Tetragonal Cs5Sr2As3 from first principles

Cs5Sr2As3 was derived from K5Sr2As3 (I4/mmm; itself a randomly generated crystal) by replacing K by Cs.

Structure relaxed by PBE in the program VASP. Also run on that structure: LDA (GPAW). Relaxed separately: the machine-learned potential MACE-MPA-0.

Computing times, on virtual CPUs of a shared server
Method | k-points | One run
PBE (VASP) | 4×4×4 | not given
LDA (GPAW) | 4×4×4 | 13 min on 2 CPUs
MACE-MPA-0 | n/a | under 1 s on 1 CPU
One run is the wall time to compute the 10-atom cell from scratch, at fixed geometry with those k-points, plus any analysis of its bands, orbitals and charges, which differs between methods.

Method | Band gap (eV) | Formation energy (eV/atom) | Volume per atom (Å³) | Bulk modulus (GPa)
PBE | 0.12 | −0.533 | 43.38 | n/a
MACE-MPA-0 | n/a | −0.530 | 42.27 | 17
LDA | 0.00 | n/a | n/a | n/a

The PBE gap is so narrow that the bands may be crossed or inverted.

At 0 K, MACE-MPA-0 finds a vibration that is very soft or unstable.

data_Cs5Sr2As3
_symmetry_space_group_name_H-M 'I4/mmm'
_symmetry_Int_Tables_number 139
_cell_length_a 5.703
_cell_length_b 5.703
_cell_length_c 26.67
_cell_angle_alpha 90
_cell_angle_beta 90
_cell_angle_gamma 90
loop_
_atom_site_label
_atom_site_fract_x
_atom_site_fract_y
_atom_site_fract_z
Cs1 0 0.5 0.0999
Cs2 0 0 0.5
As1 0 0 0.3064
As2 0 0 0
Sr1 0 0.5 0.25